Relaxed structures: amorphous Sb24Ge11.5Ga10S34.9Se19.6

A learned potential made each cell by melting and quenching, and set its density. DFT then relaxed only the atoms.

A cell of the glass (Ga8Ge9S28Sb20Se16), relaxed in r2SCAN-D3:
81
Lattice="12.9947 0 0 0 12.9947 0 0 0 12.9947" pbc="T T T"
Ge 7.159 6.258 0.077
Se 0.525 2.911 0.458
Sb 3.252 3.024 0.845
Ga 7.448 10.096 0.76
Se 12.519 9.214 0.884
Sb 6.148 0.215 1.022
Ga 0.056 5.291 0.969
Sb 1.596 10.934 1.034
Se 6.501 2.848 1.15
S 10.827 5.677 1.193
S 5.305 10.028 1.413
S 3.224 0.772 1.907
S 12.259 12.393 1.901
Ga 12.512 1.686 2.333
S 7.341 6.409 2.33
S 9.063 9.865 2.343
S 10.334 2.332 2.639
S 1.372 5.993 2.624
Sb 9.326 12.764 3.039
Sb 10.351 4.781 3.436
Ga 8.133 8.275 3.569
Se 6.862 0.126 3.682
Ge 4.988 10.46 3.711
Se 2.604 9.429 3.812
Ga 2.676 1.54 3.977
Sb 5.177 6.427 4.03
S 3.864 3.509 4.115
S 0.503 1.806 4.33
Sb 11.855 8.159 4.439
Sb 0.003 5.453 4.593
S 6.197 8.571 4.818
S 9.559 7.569 5.146
Se 6.931 5.055 5.347
S 10.035 12.414 5.446
Sb 5.701 2.822 5.607
Se 3.607 12.93 5.583
Sb 1.623 10.962 5.689
Se 3.29 6.237 6.251
Sb 10.809 2.554 6.501
S 10.69 4.996 6.648
Sb 7.982 12.895 6.704
Se 12.405 9.005 6.854
S 8.378 2.33 7.035
Se 1.827 2.863 7.288
Ge 3.948 4.117 7.265
Ge 10.015 9.649 7.348
Sb 3.501 9.776 7.516
Ga 2.771 0.674 7.763
Sb 9.071 5.452 8.424
Se 0.374 6.123 8.375
S 0.863 12.654 8.432
Sb 2.799 7.109 8.711
Se 4.991 0.472 8.853
S 7.125 10.447 9.038
S 6.134 7.054 9.056
S 9.723 7.826 9.14
S 10.557 11.351 9.204
Sb 11.384 2.155 9.354
S 3.735 4.518 9.476
Ge 8.486 12.46 9.463
Sb 0.773 3.818 9.594
Ge 4.896 11.03 9.709
Ga 7.632 8.417 9.979
Sb 1.876 10.979 9.951
Se 10.576 4.496 10.341
S 12.882 9.317 10.307
Se 6.993 3.419 10.373
Ga 5.561 5.413 10.479
Ge 5.504 1.41 11.28
Sb 10.859 10.278 11.544
S 3.381 2.162 11.559
S 0.848 6.109 11.933
Se 1.018 12.661 11.995
Ge 0.855 8.263 12.179
S 10.672 1.442 12.302
S 7.982 8.289 12.282
S 2.799 9.219 12.419
Sb 8.441 3.8 12.569
S 5.007 6.086 12.554
Se 8.233 12.128 12.728
Ge 11.7 12.607 12.658

A cell of the glass (Ga8Ge9S27Sb18Se15), relaxed in r2SCAN-D3:
77
Lattice="12.7632 0 0 0 12.7632 0 0 0 12.7632" pbc="T T T"
S 11.827 10.959 0.175
Se 4.409 1.699 0.319
Sb 5.584 4.069 0.611
Sb 3.175 8.041 0.63
S 7.465 6.549 1.053
S 5.124 10.719 1.128
S 0.98 3.272 1.318
Sb 6.581 12.683 1.407
Ge 9.677 6.591 1.494
Ga 2.55 1.794 1.839
S 8.559 10.966 1.903
Se 1.778 12.323 2.079
Se 10.556 4.528 2.309
Ge 10.949 10.97 2.391
S 1.309 8.49 2.51
S 6.795 3.113 2.675
S 11.002 0.515 2.877
Ge 0.49 6.201 3.06
S 9.986 8.122 3.106
Sb 5.462 9.231 3.086
Ga 8.681 4.023 3.622
Ge 0.25 0.224 3.713
S 4.6 5.802 3.845
S 3.68 2.001 3.868
Sb 7.958 10.252 4.188
Ga 5.18 3.674 4.286
Ga 2.186 9.486 4.385
Ge 2.492 5.947 4.624
S 4.132 10.564 4.591
Ga 9.967 6.924 5.025
Se 6.744 12.46 5.015
S 0.376 1.93 5.1
S 8.124 5.609 5.105
Se 0.284 10.889 5.075
S 12.107 6.123 5.255
Se 9.6 2.411 5.351
Ge 2.532 2.151 5.93
S 2.416 7.814 5.974
Ge 8.584 0.386 6.269
S 5.686 3.06 6.42
S 2.308 4.517 6.409
S 10.135 11.597 6.432
Sb 12.627 7.973 7.024
Sb 3.784 12.631 7.202
Se 9.787 7.781 7.295
Sb 8.512 3.822 7.355
Ga 4.404 4.699 7.405
Sb 0.96 12.104 7.431
S 5.451 6.667 7.462
Sb 4.076 9.852 8.086
Ga 9.483 10.097 8.085
S 8.214 1.257 8.353
S 1.572 10.015 8.512
Se 10.859 3.857 8.629
Se 7.248 10.301 8.863
Sb 10.771 1.321 8.979
Se 0.078 6.51 9.154
Ga 5.595 6.109 9.617
S 11.175 10.286 9.591
S 3.913 4.487 9.683
Sb 3.785 0.967 9.947
Sb 2.436 7.068 10.019
Se 7.834 5.457 10.227
Sb 4.381 10.917 10.715
Se 1.31 0.711 10.79
Sb 7.258 3.007 11.19
S 5.251 7.571 11.332
Ge 7.14 10.269 11.347
Se 2.209 9.702 11.604
Se 7.411 0.041 11.692
Sb 0.353 2.958 11.69
Ge 7.59 7.513 11.689
Sb 10.174 9.727 11.757
Sb 10.66 1.283 11.938
S 1.897 6.263 12.296
Se 10.921 7.168 12.32
S 9.342 3.309 12.37

A cell of the glass (Ga8Ge9S28Sb20Se16), relaxed in r2SCAN-D3:
81
Lattice="12.9947 0 0 0 12.9947 0 0 0 12.9947" pbc="T T T"
S 2.782 3.336 0.164
Ge 4.882 2.486 0.443
Sb 8.279 5.954 0.443
Se 6.686 7.856 1.301
Se 2.068 12.958 1.365
S 4.95 11.13 1.707
Ge 5.169 0.37 1.797
Sb 1.212 2.324 1.767
Ge 0.204 11.574 1.833
S 5.853 3.914 1.9
S 7.399 0.426 2.048
S 1.213 9.598 1.998
S 10.56 8.741 2.363
Sb 11.284 4.381 2.499
Se 0.287 6.114 2.487
S 9.213 5.634 2.82
Sb 9.871 11.055 2.804
Sb 7.85 2.714 2.865
Ga 12.651 8.447 3.179
Se 12.028 12.077 3.802
Ge 4.329 1.338 3.898
Ge 3.627 6.822 3.915
Sb 7.754 7.821 3.939
Ga 4.753 10.612 3.898
Se 2.471 2.818 3.956
S 6.005 6.206 4.702
S 3.45 8.971 4.677
S 3.538 12.412 4.811
S 6.708 9.929 5.046
Sb 6.134 2.747 5.195
Ge 11.822 1.989 5.474
Se 12.489 8.546 5.541
Sb 8.887 11.135 5.532
S 9.895 3.445 5.669
S 7.115 0.566 5.856
Sb 0.05 5.407 5.97
S 2.458 6.172 6.035
S 8.856 7.022 6.43
Ga 6.701 6.412 6.933
S 10.873 0.467 7.023
S 0.496 3.093 7.017
Ge 1.6 8.323 6.984
Ga 3.224 12.745 7.086
S 1.047 12.764 7.218
Sb 8.985 1.958 7.376
Sb 9.783 9.112 7.447
S 4.445 1.617 7.69
S 4.602 11.129 7.9
Se 5.268 7.948 7.956
S 6.464 4.558 8.202
Ge 6.267 12.942 8.248
Sb 12.538 6.808 8.383
S 8.021 10.322 8.71
Sb 4.2 5.25 8.983
Ga 12.685 3.348 9.111
Ga 0.722 12.462 9.39
Se 10.313 3.627 9.488
Ga 6.857 8.595 9.587
S 12.501 10.588 9.581
Sb 3.548 2.48 9.888
S 0.791 5.206 9.852
Ga 3.743 10.506 9.948
S 9.625 12.776 9.918
Se 2.546 8.372 10.141
S 12.89 1.477 10.536
Se 8.405 7.017 10.474
Ge 10.596 1.586 10.702
S 2.496 12.164 10.837
Sb 6.134 2.53 11.097
Se 5.032 5.68 11.444
Se 5.627 9.793 11.388
Se 6.092 12.951 11.439
Se 11.933 7.865 11.615
Sb 0.572 10.103 11.703
Sb 8.561 12.469 12.186
Sb 4.01 7.868 12.284
Sb 9.427 8.37 12.522
Sb 0.398 5.976 12.602
S 9.564 1.697 12.683
Se 11.364 4.394 12.855
Se 11.79 11.695 12.943

A cell of the glass (Ga8Ge9S27Sb18Se15), relaxed in r2SCAN-D3:
77
Lattice="12.7632 0 0 0 12.7632 0 0 0 12.7632" pbc="T T T"
Sb 3.413 3.854 0.004
Ge 5.891 9.548 0.179
Ge 7.538 3.186 0.259
S 9.672 0.07 0.371
S 5.919 7.062 0.433
Se 0.232 0.317 0.489
Ga 9.609 10.453 0.609
Sb 9.879 4.364 0.75
S 0.737 6.069 1.04
Sb 2.561 0.084 1.555
S 5.951 3.636 1.821
Se 2.508 9.339 1.921
Se 2.514 2.643 2.151
Ga 6.57 5.785 2.22
Se 6.181 0.195 2.289
Sb 0.213 8.066 2.342
Ge 6.652 10.514 2.51
S 8.808 5.902 2.614
Se 8.986 10.169 2.931
Sb 11.946 2.655 3.09
Ge 2.921 5.493 3.418
S 9.573 2.163 3.5
S 12.323 10.928 3.508
Se 5.204 6.796 3.943
Sb 1.62 12.08 4.201
S 11.758 4.855 4.282
S 1.37 7.11 4.438
S 5.485 10.196 4.439
Sb 10.675 12.507 4.506
Sb 6.505 1.775 4.572
Sb 2.867 9.223 4.581
Sb 9.432 4.801 4.888
Sb 10.082 7.72 5.189
S 4.323 0.973 5.372
S 3.153 4.263 5.412
Sb 0.104 1.348 5.53
S 7.547 12.662 5.802
Ge 4.705 5.636 6.06
Ga 5.381 11.847 6.079
Se 7.739 8.104 6.366
S 6.411 4.524 6.91
Se 10.236 10.852 6.924
S 11.403 7.626 7.147
Se 4.202 7.685 7.105
S 10.206 2.1 7.255
S 1.298 9.559 7.499
Ga 9.191 0.147 7.557
Ga 7.618 6.221 7.92
S 4.896 10.978 8.086
S 0.816 5.758 8.164
S 9.621 5.388 8.415
Ga 2.133 7.608 8.375
Se 2.101 2.076 8.508
Sb 2.478 11.416 8.495
Sb 8.202 9.516 8.596
Ge 10.999 9.15 8.813
Sb 8.748 3.191 8.993
Ge 1.933 4.283 9.313
Sb 4.555 2.376 9.373
S 4.082 4.772 9.635
S 6.666 7.419 9.624
Se 8.078 12.749 9.677
Se 11.944 12.098 9.888
Se 2.587 7.853 10.786
Ga 10.138 0.519 10.874
Se 10.524 2.896 10.888
S 6.759 4.156 11.172
Sb 2.686 10.396 11.26
S 1.095 4.144 11.414
Ga 7.373 6.359 11.507
Ge 0.261 6.462 11.569
S 4.071 1.714 11.748
Ge 0.149 11.175 11.829
Se 9.682 6.441 12.029
S 7.952 9.807 11.99
Sb 7.219 0.522 12.655
S 11.611 9.538 12.668

A cell of the glass (Ga8Ge10S29Sb20Se16), relaxed in r2SCAN-D3:
83
Lattice="13.093 0 0 0 13.093 0 0 0 13.093" pbc="T T T"
Se 5.744 12.669 0.1
S 6.973 9.05 0.303
Sb 0.003 6.456 0.508
Sb 4.418 5.849 0.553
S 8.724 5.822 0.564
Ge 12.849 9.995 0.78
Se 9.13 2.216 0.989
S 2.051 5.198 1.175
Sb 12.15 1.885 1.327
Ge 6.705 10.914 1.5
Se 1.846 1.588 1.581
Ga 8.085 7.636 1.742
Ge 3.661 9.286 1.694
S 5.353 4.089 2.017
Ga 9.677 4.376 1.954
S 11.974 4.211 2.198
Sb 9.187 11.555 2.218
S 1.592 10.344 2.334
Se 10.111 8.381 2.867
Ge 8.502 0.973 2.951
Se 4.996 10.795 3.133
S 6.332 1.285 3.346
S 6.405 7.304 3.36
Se 3.133 7.398 3.484
Ge 6.599 5.123 3.556
Sb 0.73 8.431 3.901
S 8.695 4.581 3.982
Se 12.203 11.828 4.097
S 9.703 1.61 4.72
Sb 1.241 0.066 4.812
S 8.519 11.309 4.776
Sb 9.053 8.85 5.145
Sb 2.128 4.425 5.218
Ga 5.97 2.099 5.398
Sb 13.014 2.591 5.375
Ga 10.358 12.64 5.358
S 5.805 4.44 5.605
S 3.778 1.603 5.742
S 0.352 6.148 5.691
Sb 4.072 8.629 5.72
S 1.676 9.589 5.898
S 11.187 9.126 6.333
Sb 8.051 5.053 7.015
Se 7.056 0.802 7.21
S 3.417 6.94 7.294
S 6.921 7.217 7.404
Ge 1.153 7.563 7.435
Se 1.077 12.612 7.451
Sb 3.205 3.099 7.633
Sb 3.843 11.904 7.643
S 10.563 12.702 7.653
S 5.844 10.195 7.912
S 10.467 3.184 8.014
Sb 0.597 1.987 8.148
Ga 10.666 10.398 8.087
Ga 9.147 1.383 8.446
S 10.14 6.407 8.462
S 6.684 4.024 8.936
Sb 5.17 0.907 9.172
Ga 8.339 7.607 9.173
S 8.776 9.864 9.345
Ge 5.396 6.004 9.691
Ge 10.33 4.589 9.819
Se 12.306 10.35 9.828
Se 3.001 10.745 9.884
Se 1.489 4.838 10.029
Sb 5.287 9.609 10.161
Ge 12.427 7.882 10.54
S 8.617 1.493 10.603
S 2.523 0.899 10.927
S 7.288 6.728 10.959
Sb 6.885 12.137 10.997
Sb 7.995 3.943 11.119
Ge 12.477 5.043 11.154
Ga 10.229 10.056 11.21
Se 4.753 4.156 11.672
Se 12.348 2.615 11.891
Sb 2.072 3.108 12.034
S 10.627 8.04 12.02
Se 1.205 8.395 12.232
Se 9.351 11.927 12.329
S 12.919 12.083 12.806
Sb 2.2 12.646 13.028

A cell of the glass (Ga8Ge9S28Sb20Se16), relaxed in r2SCAN-D3:
81
Lattice="12.9947 0 0 0 12.9947 0 0 0 12.9947" pbc="T T T"
S 0.684 1.012 0.421
Ga 2.585 9.836 0.419
S 11.841 8.394 0.551
S 8.475 9.51 0.554
Se 4.894 10.343 0.563
Sb 3.043 4.295 0.766
Ge 12.749 11.757 0.802
S 6.766 0.935 1.008
Sb 7.029 4.404 1.006
S 10.154 2.792 1.059
S 6.121 6.667 1.449
Sb 2.951 1.586 1.565
Ga 12.158 1.99 1.92
Sb 0.78 5.885 1.883
S 1.599 10.368 2.389
Se 9.605 6.704 2.749
Sb 9.532 9.278 2.941
Se 12.77 3.837 3.302
Ga 5.1 6.121 3.323
Sb 9.2 0.114 3.529
Se 11.84 0.13 3.488
S 7.146 9.643 3.495
S 4.891 3.838 3.701
S 3.141 7.238 3.766
Sb 3.546 9.683 3.787
S 8.947 2.398 4.371
S 6.152 0.093 4.577
Ge 2.94 4.077 4.997
Sb 0.007 7.022 5.053
Se 2.256 1.488 5.195
Sb 10.226 6.275 5.265
Se 6.624 6.393 5.325
Sb 12.869 9.937 5.388
Ge 7.324 8.696 5.478
Sb 6.857 2.251 5.647
S 9.428 11.853 5.638
Sb 12.679 1.922 5.831
S 2.297 10.268 5.78
S 9.526 8.576 5.946
Ge 7.282 12.038 6.223
S 6.306 10.111 6.896
S 4.216 3.848 7.066
S 0.488 3.933 7.339
Ga 5.232 5.905 7.397
Se 3.79 7.728 7.357
Sb 2.55 0.115 7.527
S 10.01 2.778 7.564
Se 12.946 12.986 7.602
S 7.179 0.663 7.718
Sb 0.351 7.126 7.931
Se 12.667 9.669 7.946
Ga 2.464 3.725 8.556
Ga 11.596 3.958 8.692
Se 6.988 5.31 8.879
Se 11.025 6.251 8.85
Sb 9.889 1.177 9.381
S 2.703 1.661 9.487
Sb 7.651 7.688 9.597
Ge 3.278 8.299 9.687
S 3.824 10.715 9.711
S 2.444 5.277 10.117
Sb 5.587 2.3 10.335
Se 10.376 9.697 10.425
S 11.762 2.493 10.501
Se 7.108 11.637 10.609
S 8.204 2.427 10.896
S 5.471 7.969 10.891
Ge 5.326 10.227 11.222
Sb 0.368 8.314 11.528
Ge 1.476 3.7 11.596
Se 8.67 6.483 11.71
Se 1.114 10.919 11.763
Sb 5.288 4.695 11.894
Ga 9.041 11.089 11.878
Ge 10.484 4.086 12.017
Ge 9.995 8.339 12.304
Sb 4.856 0.522 12.476
Se 12.696 5.294 12.474
S 10.293 12.777 12.547
Ga 8.689 1.359 12.899
S 2.289 7.636 12.894
